Relaxed structures: Pnnm Bi2O2S(021) on R-3m Ba2PCl(0001)

2 cells of Bi2O2S(021) on 6 of Ba2PCl(0001), with [100] along [01-10]; the film is strained by +3.9% and −1.7% in the plane and −0.4% along its normal. The learned potential PET-MAD placed the film on the substrate, for up to three pairs of terminations. DFT then relaxed up to 6 Å on each side of the interface, with the rest of the substrate held and the rest of the film rigid, and the same atoms of each slab alone.

The interface (36 Ba, 56 Bi, 18 Cl, 56 O, 18 P and 28 S atoms), relaxed in r2SCAN+rVV10:
212
Lattice="-6.9668 4.0223 0 -6.9668 -12.0669 0 0 0 60.48" pbc="T T F"
Cl -6.899 -6.744 7.509
Cl -4.577 -2.722 7.509
Cl -2.254 1.3 7.509
Ba -9.177 -8.114 9.226
Ba -6.855 -4.092 9.226
Ba -4.532 -0.069 9.226
Ba -4.748 -7.987 9.377
Ba -2.426 -3.965 9.377
Ba -0.104 0.057 9.377
P -9.3 -5.362 10.939
P -6.978 -1.339 10.939
P -4.656 2.683 10.939
P -6.962 -9.391 11.055
P -4.64 -5.369 11.055
P -2.317 -1.347 11.055
Ba -11.569 -6.734 12.654
Ba -7.011 -6.681 12.683
Ba -9.247 -2.712 12.654
Ba -4.689 -2.659 12.683
Ba -6.925 1.31 12.654
Ba -2.367 1.364 12.683
Cl -9.289 -8.045 14.753
Cl -4.645 -8.045 14.753
Cl -6.967 -4.022 14.753
Cl -2.322 -4.022 14.753
Cl -4.645 0 14.753
Cl 0 0 14.753
Ba -6.967 -9.385 16.79
Ba -9.289 -5.363 16.79
Ba -4.645 -5.363 16.79
Ba -6.967 -1.341 16.79
Ba -2.322 -1.341 16.79
Ba -4.645 2.682 16.79
P -11.611 -6.704 18.474
P -6.967 -6.704 18.474
P -9.289 -2.681 18.474
P -4.645 -2.682 18.474
P -6.967 1.341 18.474
P -2.322 1.341 18.474
Ba -9.289 -8.045 20.159
Ba -4.645 -8.045 20.159
Ba -6.967 -4.022 20.159
Ba -2.322 -4.022 20.159
Ba -4.645 0 20.159
Ba 0 0 20.159
Cl -6.967 -9.385 22.196
Cl -9.289 -5.363 22.196
Cl -4.645 -5.363 22.196
Cl -6.967 -1.341 22.196
Cl -2.322 -1.341 22.196
Cl -4.645 2.682 22.196
Ba -7.041 -6.729 24.24
Ba -9.36 -2.713 24.241
Ba -4.72 -2.708 24.248
Ba -11.682 -6.749 24.26
Ba -2.393 1.281 24.338
Ba -7.018 1.257 24.366
P -4.753 -8.098 25.929
P -7.086 -4.084 25.878
P -2.398 -4.11 25.916
P -9.33 -8.041 25.983
P -4.664 -0.074 26.02
P -0.11 -0.032 26.064
Ba -6.986 -9.426 27.644
Ba -11.676 -9.325 27.626
Ba -4.714 -5.281 27.63
Ba -9.475 -5.293 27.65
Ba -2.528 -1.658 27.749
Ba -6.918 -1.617 27.86
Cl -6.942 1.186 29.035
O -5.148 -3.197 29.22
Cl -11.716 -6.625 29.484
Cl -9.723 -2.598 29.694
Bi -6.851 3.45 30.843
Bi -3.363 0.867 30.904
Bi -5.071 -3.16 31.245
S -2.342 -1.719 31.345
O -8.086 -10.834 31.371
S -5.651 -0.624 31.438
O -4.748 2.58 31.431
O -7.304 -3.26 31.582
Bi -8.368 -1.571 32.234
Bi -8.444 -5.028 32.447
Bi -5.411 -7.457 32.521
O -6.349 -5.344 33.013
O -9.673 -3.111 33.013
O -3.215 1.144 33.045
O -6.73 3.37 33.016
S -7.978 -7.971 33.063
S -11.667 -5.883 33.23
Bi -11.566 -9.01 33.528
Bi -8.01 -10.778 33.555
Bi -4.395 -0.624 34.08
Bi -8.033 1.507 34.063
O -5.007 -7.022 34.617
O -8.495 -4.912 34.623
S -7.134 -1.633 34.623
O -5.475 1.311 34.592
S -3.46 -3.694 34.677
O -2.031 -0.68 34.693
Bi -6.153 -5.187 35.2
Bi -9.692 -3.156 35.301
Bi -5.913 -9.046 35.662
Bi -9.401 -6.935 35.662
S -9.243 -9.696 36.287
S -12.688 -7.703 36.333
O -7.298 -6.823 36.256
O -10.763 -4.897 36.283
O -7.706 1.505 36.29
O -4.256 -0.499 36.358
Bi -2.107 -0.558 36.944
Bi -5.59 1.453 36.944
Bi -5.409 -2.272 37.218
Bi -8.893 -0.261 37.218
O -6.023 -8.716 37.905
O -9.507 -6.705 37.905
S -4.52 -5.607 37.88
S -8.004 -3.596 37.88
O -3.03 -2.468 37.866
O -6.514 -0.457 37.866
Bi -7.132 -6.886 38.558
Bi -10.616 -4.875 38.558
Bi -6.963 -10.604 38.831
Bi -10.447 -8.592 38.831
O -8.305 -8.648 39.477
O -11.789 -6.636 39.477
O -5.249 -2.29 39.507
O -8.732 -0.279 39.507
S -3.274 0.558 39.494
S -6.758 2.57 39.494
Bi -3.127 -2.325 40.157
Bi -6.61 -0.314 40.157
Bi -6.429 -4.039 40.43
Bi -9.912 -2.028 40.43
O -7.043 -10.482 41.117
O -10.527 -8.471 41.117
S -5.54 -7.374 41.092
S -9.024 -5.362 41.092
O -4.051 -4.235 41.078
O -7.534 -2.224 41.078
Bi -8.152 -8.652 41.77
Bi -11.636 -6.641 41.77
Bi -1.016 -0.303 42.043
Bi -4.5 1.708 42.043
O -9.325 -10.414 42.69
O -12.809 -8.403 42.69
O -6.269 -4.057 42.719
O -9.752 -2.046 42.719
S -4.294 -1.208 42.706
S -7.778 0.803 42.706
Bi -4.147 -4.092 43.369
Bi -7.63 -2.081 43.369
Bi -7.449 -5.805 43.642
Bi -10.932 -3.794 43.642
S -6.56 -9.14 44.304
S -10.044 -7.129 44.304
O -5.071 -6.002 44.291
O -8.554 -3.991 44.291
O -1.096 -0.182 44.33
O -4.58 1.829 44.33
Bi -9.172 -10.419 44.982
Bi -12.656 -8.408 44.982
Bi -2.036 -2.07 45.256
Bi -5.52 -0.059 45.256
O -7.289 -5.824 45.932
O -10.772 -3.813 45.932
S -5.314 -2.975 45.918
S -8.798 -0.964 45.918
O -3.379 -0.114 45.902
O -6.862 1.897 45.902
Bi -5.167 -5.858 46.581
Bi -8.65 -3.847 46.581
Bi -8.469 -7.572 46.854
Bi -11.953 -5.561 46.854
S -7.58 -10.907 47.516
S -11.064 -8.896 47.516
O -6.09 -7.769 47.503
O -9.574 -5.757 47.503
O -2.116 -1.949 47.542
O -5.6 0.062 47.542
Bi -3.004 -0.061 48.222
Bi -6.487 1.95 48.222
Bi -2.988 -3.766 48.437
Bi -6.471 -1.755 48.437
O -8.35 -7.604 49.123
O -11.834 -5.593 49.123
S -6.511 -4.68 49.191
S -9.994 -2.668 49.191
O -4.37 -1.91 49.159
O -7.854 0.101 49.159
Bi -6.26 -7.639 49.782
Bi -9.744 -5.628 49.782
Bi -9.591 -9.431 50.36
Bi -13.074 -7.42 50.36
S -1.589 -0.661 50.618
S -5.072 1.35 50.618
O -7.121 -9.516 50.819
O -10.604 -7.505 50.819
O -3.022 -3.649 50.76
O -6.506 -1.638 50.76
Bi -4.247 -1.795 51.334
Bi -7.731 0.216 51.334
Bi -3.772 -5.628 51.58
Bi -7.256 -3.617 51.58
O -5.263 -3.58 52.213
O -8.747 -1.569 52.213
S -7.489 -6.58 52.303
S -10.973 -4.569 52.303
O -9.311 -9.279 52.49
O -12.795 -7.267 52.49
Bi -7.225 -9.092 52.928
Bi -10.709 -7.081 52.928

The strained slab of Pnnm Bi2O2S(021) alone (56 Bi, 56 O and 28 S atoms), relaxed in r2SCAN+rVV10:
140
Lattice="-6.9668 4.0223 0 -6.9668 -12.0669 0 0 0 35.84" pbc="T T F"
Bi -3.706 1.081 6.894
Bi -7.189 3.092 6.894
O -8.063 -11.087 7.325
O -11.547 -9.076 7.324
S -2.542 -1.922 7.527
S -6.026 0.089 7.526
O -4.019 -5.374 7.592
O -7.502 -3.362 7.591
Bi -4.976 -3.64 8.246
Bi -8.46 -1.628 8.246
Bi -5.04 -7.135 8.499
Bi -8.523 -5.123 8.501
O -3.282 1.203 8.995
O -6.766 3.215 8.995
O -6.313 -5.266 9.066
O -9.797 -3.254 9.066
S -8.177 -8.014 9.197
S -11.66 -6.003 9.197
Bi -8.078 -10.745 9.441
Bi -11.562 -8.734 9.441
Bi -4.473 -0.468 10.052
Bi -7.956 1.543 10.052
S -3.7 -3.753 10.608
S -7.184 -1.741 10.609
O -5.013 -6.994 10.664
O -8.497 -4.983 10.665
O -2.084 -0.7 10.708
O -5.567 1.311 10.708
Bi -6.186 -5.269 11.41
Bi -9.67 -3.257 11.41
Bi -5.935 -9.103 11.628
Bi -9.418 -7.092 11.628
O -7.33 -6.933 12.302
O -10.813 -4.922 12.302
O -4.308 -0.553 12.35
O -7.791 1.458 12.35
S -9.276 -9.747 12.354
S -12.759 -7.735 12.354
Bi -2.151 -0.599 12.955
Bi -5.634 1.412 12.955
Bi -5.453 -2.313 13.228
Bi -8.937 -0.302 13.228
O -6.067 -8.756 13.916
O -9.551 -6.745 13.916
S -4.565 -5.648 13.89
S -8.048 -3.636 13.89
O -3.075 -2.509 13.877
O -6.558 -0.498 13.877
Bi -7.177 -6.926 14.569
Bi -10.66 -4.915 14.569
Bi -7.008 -10.644 14.842
Bi -10.491 -8.633 14.842
O -8.35 -8.688 15.488
O -11.833 -6.677 15.488
O -5.293 -2.331 15.518
O -8.776 -0.32 15.518
S -3.319 0.518 15.504
S -6.802 2.529 15.504
Bi -3.171 -2.366 16.168
Bi -6.654 -0.355 16.168
Bi -6.473 -4.08 16.441
Bi -9.957 -2.068 16.441
O -7.088 -10.523 17.128
O -10.571 -8.512 17.128
S -5.585 -7.414 17.103
S -9.068 -5.403 17.103
O -4.095 -4.276 17.089
O -7.578 -2.265 17.089
Bi -8.197 -8.693 17.781
Bi -11.68 -6.682 17.781
Bi -1.061 -0.344 18.054
Bi -4.544 1.667 18.054
O -9.37 -10.455 18.701
O -12.853 -8.444 18.701
O -6.313 -4.098 18.73
O -9.796 -2.087 18.73
S -4.339 -1.249 18.717
S -7.822 0.762 18.717
Bi -4.191 -4.133 19.38
Bi -7.674 -2.121 19.38
Bi -7.493 -5.846 19.653
Bi -10.977 -3.835 19.653
S -6.605 -9.181 20.315
S -10.088 -7.17 20.315
O -5.115 -6.043 20.301
O -8.598 -4.031 20.301
O -1.141 -0.223 20.34
O -4.624 1.788 20.34
Bi -9.217 -10.46 20.993
Bi -12.7 -8.449 20.993
Bi -2.081 -2.111 21.267
Bi -5.564 -0.1 21.267
O -7.333 -5.865 21.942
O -10.816 -3.854 21.942
S -5.359 -3.016 21.929
S -8.842 -1.005 21.929
O -3.423 -0.155 21.913
O -6.906 1.856 21.913
Bi -5.211 -5.899 22.592
Bi -8.694 -3.888 22.592
Bi -8.513 -7.613 22.865
Bi -11.997 -5.602 22.865
S -7.625 -10.948 23.527
S -11.108 -8.937 23.527
O -6.135 -7.809 23.514
O -9.618 -5.798 23.514
O -2.161 -1.99 23.553
O -5.644 0.021 23.553
Bi -3.048 -0.102 24.233
Bi -6.531 1.909 24.233
Bi -3.032 -3.807 24.448
Bi -6.515 -1.796 24.448
O -8.395 -7.645 25.134
O -11.878 -5.634 25.134
S -6.555 -4.72 25.202
S -10.038 -2.709 25.202
O -4.414 -1.951 25.169
O -7.898 0.061 25.169
Bi -6.305 -7.68 25.792
Bi -9.788 -5.669 25.792
Bi -9.635 -9.472 26.37
Bi -13.118 -7.461 26.37
S -1.633 -0.702 26.629
S -5.117 1.309 26.629
O -7.165 -9.557 26.83
O -10.649 -7.546 26.83
O -3.067 -3.69 26.771
O -6.55 -1.679 26.771
Bi -4.292 -1.836 27.345
Bi -7.775 0.175 27.345
Bi -3.816 -5.669 27.59
Bi -7.3 -3.657 27.59
O -5.308 -3.621 28.224
O -8.791 -1.61 28.224
S -7.534 -6.621 28.314
S -11.017 -4.61 28.314
O -9.355 -9.319 28.501
O -12.839 -7.308 28.501
Bi -7.27 -9.133 28.939
Bi -10.753 -7.122 28.939
